Relaxed structures from a DFT study of these cases:
- an O vacancy with added H near the interface of amorphous HfO2 on amorphous InGaZnO4
- an O vacancy near the interface of amorphous HfO2 on amorphous InGaZnO4

They can include metastable forms and reference structures, such as a clean host or a free molecule. Learned potentials proposed many of the starting structures, and made any amorphous part.

A periodic cell (Ga20HHf40In20O159Zn20, charge +3), relaxed in r2SCAN:
260
Lattice="11 0 0 0 11 0 0 0 26.3517" pbc="T T T"
O 7.899 1.104 0.055
O 6.055 8.421 0.108
In 1.723 9.327 0.271
O 4.351 5.737 0.434
O 5.196 0.087 0.451
Ga 0.81 4.332 0.727
O 3.447 8.292 0.668
O 10.32 5.571 0.817
Zn 5.233 2.03 1.019
In 9.589 2.102 0.975
O 0.222 7.941 1.125
O 7.634 9.817 1.524
Zn 6.96 7.482 1.591
O 7.164 5.42 1.683
In 4.854 9.578 1.838
In 1.883 1.041 1.947
In 9.688 9.543 1.895
O 0.737 10.291 1.87
O 0.697 2.812 1.969
O 1.812 5.354 1.989
Zn 7.271 0.614 2.106
O 3.647 2.161 2.207
Ga 8.983 5.504 2.211
In 3.634 6.602 2.232
O 8.774 7.457 2.279
O 6.614 2.416 2.382
Ga 0.667 6.782 2.505
O 9.214 3.658 2.65
O 9.262 0.826 2.686
O 5.357 7.748 2.788
O 3.207 10.454 2.835
Zn 2.956 3.788 2.903
Zn 6.21 4.205 2.942
O 2.01 7.832 3.135
O 5.846 10.853 3.414
O 4.513 4.885 3.465
O 10.446 5.93 3.617
Ga 1.634 9.617 3.597
Zn 4.244 0.952 3.726
In 0.095 3.845 3.798
Zn 8.164 2.449 3.895
O 10.333 9.262 3.945
O 1.226 0.608 4.112
O 7.657 5.962 4.526
In 9.11 7.58 4.524
In 10.196 0.349 4.625
O 1.987 3.989 4.585
In 5.781 7.16 4.758
Ga 6.832 10.357 4.857
O 3.666 6.791 4.962
O 7.284 8.628 4.992
O 6.774 3.252 5.054
O 8.17 0.651 5.244
O 10.181 2.629 5.196
O 3.747 1.739 5.408
O 2.078 9.423 5.449
In 3.649 4.774 5.567
Ga 7.269 4.797 5.904
In 2.037 0.612 6.099
Zn 5.438 2.142 6.091
Ga 2.998 7.988 6.136
O 5.637 5.575 6.329
O 5.981 0.058 6.357
O 9.915 7.496 6.48
O 10.971 10.72 6.516
O 4.757 8.437 6.732
Zn 0.385 8.779 6.764
Ga 10.637 3.041 6.94
Ga 7.746 0.94 7.093
O 0.083 4.747 7.444
O 8.349 4.861 7.402
O 1.822 7.425 7.42
Ga 4.874 10.108 7.482
O 1.002 1.906 7.606
O 3.283 4.467 7.6
Ga 9.768 6.074 7.585
O 6.476 2.208 7.729
Zn 5.554 6.933 7.731
O 3.151 10.717 7.72
O 9.208 2.132 7.767
Zn 1.753 5.597 8.085
O 8.469 10.573 8.101
In 10.414 0.381 8.454
O 7.222 7.22 8.674
In 7.826 3.407 8.919
O 0.591 9.514 8.85
Zn 2.041 2.256 9.14
O 5.74 10.355 9.076
In 7.591 9.134 9.241
Ga 2.38 9.939 9.233
Ga 4.223 4.472 9.268
O 4.568 6.364 9.292
O 10.283 6.652 9.339
Zn 5.546 1.356 9.447
O 3.96 2.612 9.522
O 3.658 8.818 9.921
O 6.14 4.384 10.056
O 2.421 5.381 10.127
Ga 10.92 8.299 10.074
O 2.174 0.39 10.31
O 7.243 1.857 10.29
O 10.124 0.902 10.445
In 6.383 6.516 10.527
O 9.058 3.92 10.56
Ga 3.199 7.092 10.555
O 9.301 9.034 10.631
Ga 9.687 5.633 10.762
O 1.386 2.724 10.931
Ga 4.953 9.807 10.977
O 1.412 7.874 11.103
O 6.531 8.738 11.093
O 5.099 0.624 11.347
In 8.348 0.508 11.371
In 3.402 1.781 11.519
Zn 0.667 0.459 11.552
Ga 1.777 4.366 11.626
O 8.228 6.37 11.594
Zn 6.793 3.24 11.685
O 0.025 5.102 11.922
O 4.621 6.629 11.919
O 3.577 3.846 12.095
In 9.895 3.141 12.356
In 8.633 8.384 12.553
O 4.184 9.278 12.611
O 0.294 9.905 12.692
O 7.985 2.065 12.88
Ga 4.537 5.092 12.934
Ga 1.065 8.253 12.963
O 10.861 1.519 13.145
O 6.258 4.372 13.236
O 8.271 10.444 13.172
O 2.706 1.029 13.34
O 10.419 7.366 13.316
Zn 5.487 8.072 13.275
O 2.052 6.56 13.455
O 1.306 3.887 13.6
Zn 7.803 5.756 13.589
O 7.216 7.561 13.769
Zn 3.376 10.303 13.913
O 9.357 4.548 13.959
Zn 10.249 10.801 14.019
Hf 0.251 5.636 14.082
Hf 1.421 2.087 14.417
Hf 7.481 0.956 14.62
O 1.809 8.654 14.741
O 4.312 5.325 14.763
Hf 3.054 6.956 15.238
O 4.762 8.039 15.161
O 0.757 0.259 15.546
O 7.383 2.781 15.531
Hf 5.965 4.26 15.483
O 5.904 0.156 15.646
O 9.075 0.452 15.572
O 10.824 2.841 15.689
O 7.319 5.55 15.82
O 3.424 10.341 15.813
O 1.722 5.494 15.941
O 10.236 6.004 15.879
O 2.825 2.318 15.981
Hf 9.214 4.305 16.131
Hf 5.76 9.109 16.537
Hf 1.465 9.611 16.544
O 7.637 8.719 16.633
Hf 10.452 1.232 16.915
Hf 4.049 0.783 16.994
O 2.52 7.829 17.139
O 10.851 8.31 17.093
Hf 1.877 3.519 17.448
O 5.403 4.314 17.373
H 6.653 1.719 17.497
Hf 0.602 6.446 17.451
O 10.923 4.323 17.594
O 8.326 4.596 17.896
O 5.281 7.552 17.855
O 5.822 1.593 17.98
O 10.419 10.581 18.03
O 2.434 10.755 18.002
Hf 6.711 6.049 18.138
Hf 9.026 8.915 18.059
O 4.949 10.132 18.235
O 0.913 1.992 18.34
O 9.208 2.033 18.273
O 3.385 2.397 18.447
O 2.151 5.224 18.597
O 7.893 10.523 18.789
O 8.116 7.26 18.956
Hf 3.594 8.511 19.002
Hf 5.166 3.33 19.247
O 10.584 6.13 19.247
Hf 9.803 3.871 19.267
O 1.64 7.866 19.609
O 5.777 5.333 19.701
Hf 9.522 0.518 19.755
Hf 2.448 0.91 19.793
Hf 6.317 0.326 19.968
O 9.879 8.847 20.021
O 6.806 2.564 20.188
O 4.521 1.312 20.37
O 8.546 4.889 20.416
Hf 1.361 5.829 20.4
O 2.975 9.992 20.44
O 0.463 0.208 20.551
O 4.252 7.618 20.597
O 9.649 2.334 20.737
O 0.421 4.086 20.686
O 4.1 3.886 20.845
Hf 9.216 6.805 20.783
Hf 0.692 9.139 21.015
O 8.048 0.331 21.148
O 2.197 2.076 21.437
O 5.953 9.918 21.393
Hf 4.625 5.765 21.657
O 0.111 7.058 21.701
Hf 7.616 3.632 21.787
O 7.867 7.815 21.839
Hf 0.301 2.365 21.966
O 2.516 6.01 22
O 6.459 5.221 22.279
Hf 4.121 9.258 22.275
Hf 4.115 2.397 22.379
O 2.052 8.75 22.516
Hf 7.914 9.755 22.458
O 10.047 9.569 22.559
O 4.013 0.246 22.817
O 8.873 5.5 22.793
O 6.179 2.497 22.867
O 5.03 7.427 23.055
O 8.814 2.832 23.238
O 4.108 4.332 23.248
O 0.545 0.875 23.448
Hf 1.502 7.034 23.489
O 0.454 3.493 23.561
Hf 7.236 6.702 23.559
O 8.512 0.09 24.057
O 7.223 8.763 24.111
O 3.246 2.128 24.3
Hf 9.658 4.462 24.379
Hf 10.401 10.428 24.412
O 6.115 0.336 24.548
O 3.937 9.291 24.473
Hf 7.352 1.994 24.556
O 0.06 6.069 24.555
O 2.911 6.402 24.711
Hf 4.121 0.261 24.885
O 5.867 5.891 24.882
O 0.626 8.652 24.876
Hf 1.19 2.057 25.034
Hf 3.944 4.377 25.225
O 8.503 6.38 25.184
Hf 4.568 7.455 25.335
O 8.114 3.692 25.483
O 5.49 3.103 25.769
Hf 7.263 10.054 25.808
O 10.817 0.756 25.942
O 10.67 3.291 25.923
Hf 10.141 7.293 25.875
O 9.295 9.249 25.903
O 2.2 3.703 26.015
O 2.385 0.401 26.117
Zn 6.73 4.798 26.272

A periodic cell (Ga20HHf40In20O159Zn20, charge +2, net moment 1 μB), relaxed in r2SCAN:
260
Lattice="11 0 0 0 11 0 0 0 26.3517" pbc="T T T"
O 7.922 1.016 0.057
O 6.105 8.366 0.084
In 1.757 9.285 0.266
O 4.427 5.695 0.446
O 5.21 0.071 0.477
Ga 0.887 4.327 0.728
O 3.487 8.253 0.683
In 9.565 2.147 0.916
O 10.372 5.563 0.866
Zn 5.268 2.01 1.024
O 0.243 7.933 1.124
O 7.642 9.764 1.527
Zn 7.017 7.501 1.602
O 7.211 5.421 1.691
In 4.873 9.568 1.849
In 1.905 1.037 1.922
In 9.719 9.56 1.868
O 0.769 10.282 1.853
O 0.769 2.838 1.993
O 1.868 5.371 1.977
Zn 7.301 0.583 2.082
O 3.681 2.155 2.199
Ga 9.022 5.501 2.247
In 3.671 6.599 2.225
O 8.825 7.455 2.296
O 6.656 2.412 2.375
Ga 0.691 6.771 2.497
O 9.291 0.816 2.631
O 9.242 3.647 2.661
O 5.402 7.746 2.778
O 3.224 10.449 2.839
Zn 2.969 3.77 2.906
Zn 6.214 4.209 2.902
O 2.021 7.832 3.144
O 5.869 10.86 3.415
O 4.528 4.891 3.459
O 10.484 5.927 3.639
Ga 1.631 9.622 3.586
Zn 4.256 0.942 3.721
In 0.126 3.843 3.801
Zn 8.146 2.469 3.88
O 10.371 9.293 3.931
O 1.235 0.644 4.084
O 7.702 6.006 4.535
In 9.156 7.617 4.522
In 10.199 0.392 4.582
O 2.017 4.035 4.589
In 5.842 7.215 4.752
O 3.732 6.87 4.95
Ga 6.848 10.407 4.878
O 6.77 3.309 5.045
O 7.329 8.683 5
O 8.172 0.726 5.227
O 10.211 2.648 5.205
O 3.752 1.757 5.383
O 2.092 9.474 5.441
In 3.686 4.848 5.532
Ga 7.284 4.843 5.903
In 2.031 0.668 6.075
Zn 5.417 2.217 6.087
Ga 3.041 8.059 6.122
O 5.666 5.649 6.329
O 5.985 0.133 6.362
O 9.944 7.542 6.478
O 10.972 10.754 6.466
O 4.769 8.549 6.749
Zn 0.423 8.816 6.744
Ga 10.642 3.086 6.945
Ga 7.712 1.041 7.087
O 0.079 4.797 7.438
O 8.341 4.94 7.418
O 1.852 7.464 7.378
Ga 4.864 10.219 7.514
O 1.005 1.95 7.604
O 3.311 4.508 7.55
Ga 9.772 6.135 7.596
O 6.442 2.314 7.728
Zn 5.576 7.028 7.71
O 3.131 10.81 7.726
O 9.183 2.213 7.759
Zn 1.764 5.638 8.012
O 8.421 10.643 8.06
In 10.389 0.4 8.368
O 7.201 7.338 8.685
O 0.598 9.564 8.824
In 7.818 3.504 8.928
O 5.696 10.515 9.121
Zn 2.02 2.287 9.174
Ga 4.225 4.582 9.211
O 4.514 6.489 9.242
In 7.523 9.264 9.273
Ga 2.358 10.061 9.257
O 10.24 6.7 9.351
Zn 5.469 1.494 9.511
O 3.906 2.765 9.633
O 6.099 4.519 10.013
O 2.389 5.482 10.034
O 3.628 8.967 9.991
Ga 10.882 8.374 10.056
O 2.175 0.516 10.329
O 10.168 0.936 10.32
O 7.194 1.993 10.284
In 6.301 6.648 10.523
Ga 3.146 7.212 10.504
O 9.253 9.081 10.583
O 8.988 3.994 10.668
Ga 9.603 5.722 10.792
O 1.299 2.83 10.935
O 1.375 7.941 11.07
O 6.423 8.796 11.085
Ga 4.898 9.958 11.08
In 8.447 0.759 11.327
O 5.019 0.798 11.418
Ga 1.647 4.527 11.466
Zn 0.647 0.6 11.553
O 8.141 6.471 11.614
In 3.306 1.937 11.667
Zn 6.762 3.388 11.666
O 10.998 5.284 11.935
O 4.516 6.789 11.883
O 3.27 4.018 12.299
In 8.547 8.468 12.496
O 0.193 9.941 12.545
In 9.863 3.325 12.56
O 4.178 9.524 12.762
O 7.869 2.223 12.929
Ga 4.36 5.296 12.913
Ga 1.028 8.349 12.947
O 7.862 10.506 12.852
O 10.611 1.481 13.06
O 6.1 4.508 13.154
O 2.435 1.115 13.388
O 2 6.714 13.43
O 10.339 7.532 13.377
Zn 5.457 8.307 13.398
Zn 7.672 5.89 13.647
O 0.785 3.868 13.802
O 7.164 7.7 13.833
O 9.182 4.73 14.001
Zn 10.221 10.712 13.954
Zn 3.212 10.42 14.129
Hf 0.21 5.804 14.152
Hf 7.186 0.812 14.314
Hf 1.119 2.063 14.574
O 1.838 8.898 14.715
O 4.302 5.571 14.762
Hf 3.012 7.218 15.239
O 8.69 10.94 15.248
Hf 5.696 4.19 15.283
O 4.714 8.34 15.283
O 0.417 0.257 15.527
O 5.843 0.026 15.596
O 10.255 2.55 15.642
O 7.465 2.507 15.771
O 1.645 5.789 15.774
O 7.149 5.325 15.921
O 2.432 2.53 16.021
O 10.182 5.999 15.958
Hf 9.207 4.26 16.127
O 3.158 10.837 16.054
Hf 4.388 1.331 16.598
H 7.087 2.222 16.642
Hf 9.711 0.917 16.663
Hf 5.876 9.07 16.748
Hf 1.376 9.781 16.738
O 4.877 3.452 16.868
O 7.616 8.17 16.872
O 2.471 7.889 17.141
O 10.862 8.25 17.127
Hf 0.666 6.402 17.439
O 0.065 4.173 17.467
Hf 1.93 3.352 17.786
O 5.221 7.437 17.802
O 8.513 4.621 17.92
Hf 6.997 6.204 17.919
O 10.64 10.615 17.861
O 5.926 1.385 17.986
Hf 9.154 8.777 18.145
O 9.304 1.968 18.303
O 3.457 2.054 18.406
O 2.311 10.248 18.403
O 8.138 10.526 18.385
O 5.168 9.891 18.516
O 2.209 5.226 18.597
O 0.987 2.077 18.938
O 5.946 4.979 18.975
Hf 3.6 8.443 19.012
Hf 5.298 3.109 19.108
Hf 9.988 3.725 19.244
O 8.249 7.197 19.157
O 10.643 6.021 19.262
Hf 9.774 0.408 19.707
O 1.66 7.791 19.683
Hf 6.36 0.212 19.769
Hf 2.604 0.734 19.821
O 10.02 9.072 19.963
O 6.9 2.413 20.166
O 4.648 1.192 20.432
O 8.691 4.677 20.449
Hf 1.431 5.825 20.414
O 4.251 7.367 20.57
O 3.124 9.838 20.635
O 0.622 0.14 20.693
O 9.757 2.189 20.782
O 4.349 3.839 20.78
O 0.485 4.077 20.754
O 8.16 0.085 20.88
Hf 9.285 6.549 20.902
Hf 0.796 9.092 21.094
O 2.366 2.022 21.442
O 6.039 9.84 21.436
Hf 7.615 3.499 21.722
O 0.151 7.016 21.729
Hf 4.591 5.682 21.765
O 7.997 7.758 21.838
Hf 0.461 2.269 21.889
O 6.535 5.212 22.104
O 2.502 5.868 22.087
Hf 4.231 9.223 22.309
Hf 4.207 2.305 22.355
Hf 7.971 9.706 22.388
O 2.123 8.649 22.612
O 10.136 9.515 22.574
O 8.945 5.513 22.813
O 4.084 0.193 22.861
O 6.223 2.428 22.887
O 5.096 7.35 23.091
O 8.76 2.842 23.274
O 4.16 4.251 23.259
O 0.641 0.808 23.456
O 0.456 3.393 23.54
Hf 7.273 6.67 23.527
Hf 1.534 6.959 23.533
O 8.548 0.06 23.999
O 7.285 8.705 24.081
O 3.316 2.081 24.32
Hf 9.713 4.376 24.371
Hf 10.436 10.405 24.392
O 4.003 9.238 24.523
O 6.154 0.282 24.574
Hf 7.354 1.96 24.595
O 0.083 6.002 24.6
O 2.966 6.332 24.739
O 5.913 5.785 24.848
Hf 4.157 0.217 24.914
O 0.639 8.597 24.902
Hf 1.238 2.029 25.019
Hf 4.033 4.311 25.242
O 8.505 6.303 25.211
Hf 4.622 7.391 25.345
O 8.262 3.573 25.63
O 5.598 3.039 25.752
Hf 7.304 9.99 25.783
O 10.824 0.774 25.925
O 10.772 3.304 25.929
Hf 10.152 7.246 25.889
O 9.321 9.221 25.904
O 2.286 3.661 26.036
O 2.405 0.356 26.125
Zn 6.89 4.822 26.244

A periodic cell (Ga20HHf40In20O159Zn20, charge +2, net moment 1 μB), relaxed in r2SCAN:
260
Lattice="11 0 0 0 11 0 0 0 26.3517" pbc="T T T"
O 7.898 0.989 0.056
O 6.093 8.343 0.1
In 1.753 9.259 0.27
O 5.198 0.051 0.474
O 4.43 5.665 0.455
Ga 0.894 4.315 0.731
O 3.482 8.226 0.687
In 9.533 2.153 0.899
O 10.373 5.549 0.885
Zn 5.265 1.992 1.019
O 0.244 7.918 1.129
O 7.632 9.749 1.537
Zn 7.019 7.495 1.617
O 7.212 5.415 1.707
In 4.87 9.551 1.848
In 1.902 1.027 1.913
In 9.718 9.563 1.863
O 0.771 10.271 1.853
O 0.79 2.838 2.003
O 1.869 5.362 1.985
Zn 7.293 0.573 2.078
O 3.683 2.143 2.196
In 3.673 6.582 2.228
Ga 9.022 5.499 2.266
O 8.834 7.454 2.293
O 6.659 2.409 2.356
Ga 0.694 6.763 2.504
O 9.288 0.818 2.62
O 9.25 3.643 2.663
O 5.4 7.738 2.787
O 3.224 10.436 2.834
Zn 2.97 3.75 2.923
Zn 6.206 4.2 2.912
O 2.021 7.825 3.157
O 5.869 10.856 3.417
O 4.52 4.888 3.471
Ga 1.632 9.618 3.587
Zn 4.25 0.927 3.715
O 10.486 5.927 3.651
In 0.139 3.848 3.794
Zn 8.15 2.464 3.858
O 10.374 9.309 3.93
O 1.249 0.645 4.08
O 7.708 6.033 4.522
In 9.165 7.635 4.517
In 10.213 0.409 4.572
O 2.024 4.035 4.608
In 5.846 7.238 4.762
Ga 6.862 10.424 4.875
O 6.776 3.338 5.004
O 3.739 6.888 4.97
O 7.339 8.7 5.009
O 8.185 0.747 5.218
O 10.239 2.654 5.204
O 3.763 1.754 5.376
O 2.102 9.486 5.446
In 3.685 4.869 5.543
Ga 7.295 4.862 5.88
Zn 5.431 2.236 6.05
In 2.043 0.68 6.078
Ga 3.054 8.08 6.141
O 5.681 5.664 6.333
O 6.008 0.154 6.361
O 9.968 7.578 6.465
O 10.988 10.782 6.466
Zn 0.444 8.85 6.749
O 4.785 8.567 6.759
Ga 10.672 3.113 6.935
Ga 7.735 1.075 7.078
O 0.103 4.825 7.436
O 8.362 4.984 7.383
O 1.866 7.505 7.408
Ga 4.889 10.242 7.512
O 1.032 1.981 7.609
O 3.325 4.57 7.57
Ga 9.802 6.165 7.572
O 9.205 2.246 7.739
O 6.459 2.362 7.679
Zn 5.586 7.037 7.715
O 3.154 10.822 7.734
Zn 1.772 5.681 8.041
O 8.447 10.693 8.077
In 10.425 0.447 8.366
O 7.202 7.373 8.7
O 0.645 9.625 8.84
In 7.833 3.549 8.881
O 5.714 10.543 9.119
Zn 2.005 2.35 9.203
Ga 4.223 4.63 9.239
O 4.529 6.554 9.275
O 10.266 6.765 9.317
In 7.539 9.297 9.26
Ga 2.405 10.117 9.291
Zn 5.471 1.531 9.474
O 3.911 2.802 9.63
O 6.106 4.562 10.008
Ga 10.908 8.426 10.045
O 2.422 5.52 10.059
O 3.646 9.041 10.115
O 7.218 2.011 10.197
O 2.208 0.583 10.347
O 10.222 1.001 10.316
In 6.313 6.698 10.539
Ga 3.161 7.257 10.535
O 9.038 4.056 10.566
O 9.28 9.137 10.579
Ga 9.629 5.782 10.749
O 1.285 2.902 10.958
O 1.38 7.956 11.073
O 6.488 8.883 11.126
In 8.448 0.736 11.221
Ga 4.951 10.026 11.156
O 5.074 0.873 11.414
Ga 1.682 4.585 11.518
Zn 0.676 0.612 11.57
Zn 6.769 3.417 11.603
O 8.164 6.512 11.581
In 3.341 1.986 11.673
O 0.007 5.337 11.907
O 4.545 6.85 11.933
O 3.335 4.059 12.268
In 9.95 3.344 12.41
In 8.529 8.51 12.494
O 0.298 9.988 12.601
O 7.963 2.257 12.734
Ga 4.417 5.315 12.938
O 4.349 9.692 12.913
O 8.161 10.605 12.924
Ga 1.008 8.338 12.955
O 10.647 1.528 13.07
O 6.142 4.522 13.142
O 2.443 1.167 13.381
O 1.998 6.712 13.428
O 10.326 7.553 13.378
Zn 5.443 8.248 13.444
Zn 7.711 5.879 13.587
O 0.849 3.898 13.744
O 7.178 7.678 13.819
O 9.231 4.728 13.921
Zn 10.107 10.775 13.881
Hf 0.174 5.801 14.149
Zn 2.998 10.416 14.08
Hf 7.287 1.146 14.306
Hf 1.1 2.099 14.56
O 1.84 8.867 14.734
H 5.229 10.53 14.707
O 4.325 5.561 14.77
Hf 5.787 4.151 15.309
Hf 3.013 7.164 15.256
O 4.708 8.324 15.318
O 8.588 0.113 15.364
O 7.463 2.801 15.403
O 5.791 10.967 15.378
O 0.415 0.239 15.512
O 10.271 2.579 15.642
O 1.615 5.771 15.773
O 7.144 5.398 15.95
O 10.142 5.958 15.941
O 2.408 2.54 16.043
O 3.154 10.831 16.035
Hf 9.102 4.227 16.062
Hf 4.301 1.369 16.615
Hf 9.781 0.933 16.681
Hf 1.352 9.743 16.737
Hf 5.859 8.928 16.85
O 4.895 3.438 16.884
O 7.622 8.11 16.911
O 10.842 8.213 17.129
O 2.461 7.865 17.154
Hf 0.612 6.355 17.435
O 0.043 4.163 17.49
Hf 1.888 3.353 17.808
O 5.212 7.314 17.801
O 8.497 4.566 17.91
O 10.591 10.554 17.882
O 5.776 1.211 17.975
Hf 7.01 6.118 17.973
Hf 9.139 8.738 18.182
O 9.27 1.919 18.322
O 3.408 2.058 18.421
O 2.293 10.234 18.393
O 8.062 10.434 18.495
O 2.186 5.226 18.603
O 5.148 9.744 18.598
O 0.939 2.042 18.925
O 5.957 4.903 19.039
Hf 3.536 8.396 19.044
Hf 5.286 3.033 19.1
Hf 9.958 3.69 19.237
O 8.234 7.156 19.193
O 10.614 6.002 19.278
Hf 9.714 0.369 19.735
O 1.613 7.774 19.709
Hf 6.325 0.123 19.791
Hf 2.563 0.704 19.825
O 9.995 9.034 20.003
O 6.881 2.32 20.13
O 4.602 1.14 20.433
Hf 1.405 5.802 20.426
O 8.668 4.638 20.462
O 4.213 7.314 20.578
O 3.067 9.801 20.649
O 0.58 0.118 20.704
O 0.466 4.042 20.744
O 9.709 2.166 20.801
O 4.343 3.778 20.776
O 8.128 0.067 20.944
Hf 9.272 6.512 20.93
Hf 0.765 9.07 21.13
O 2.332 1.995 21.441
O 6.011 9.789 21.458
Hf 7.59 3.417 21.694
Hf 4.587 5.622 21.759
O 0.139 6.979 21.755
Hf 0.428 2.24 21.89
O 7.975 7.725 21.851
O 6.533 5.152 22.115
O 2.489 5.82 22.094
Hf 4.181 2.257 22.348
Hf 4.202 9.175 22.321
Hf 7.952 9.668 22.418
O 2.107 8.606 22.635
O 10.12 9.478 22.601
O 8.953 5.509 22.832
O 4.051 0.148 22.862
O 6.196 2.367 22.864
O 5.084 7.304 23.09
O 8.71 2.833 23.29
O 4.152 4.211 23.257
O 0.619 0.782 23.462
O 0.426 3.366 23.539
Hf 7.261 6.628 23.528
Hf 1.526 6.911 23.543
O 8.533 0.018 24.022
O 7.267 8.659 24.105
O 3.296 2.045 24.315
Hf 9.698 4.352 24.38
Hf 10.423 10.379 24.412
O 3.995 9.201 24.528
O 6.138 0.246 24.567
Hf 7.308 1.944 24.608
O 0.075 5.97 24.624
O 2.966 6.295 24.748
Hf 4.141 0.186 24.912
O 5.904 5.744 24.855
O 0.625 8.568 24.915
Hf 1.225 2.009 25.019
Hf 4.036 4.285 25.242
O 8.491 6.26 25.232
Hf 4.619 7.36 25.351
O 5.596 2.991 25.724
O 8.265 3.535 25.667
Hf 7.291 9.966 25.789
O 10.807 0.764 25.934
O 10.776 3.296 25.936
Hf 10.143 7.22 25.907
O 9.311 9.197 25.923
O 2.288 3.639 26.033
O 2.391 0.33 26.123
Zn 6.923 4.834 26.251
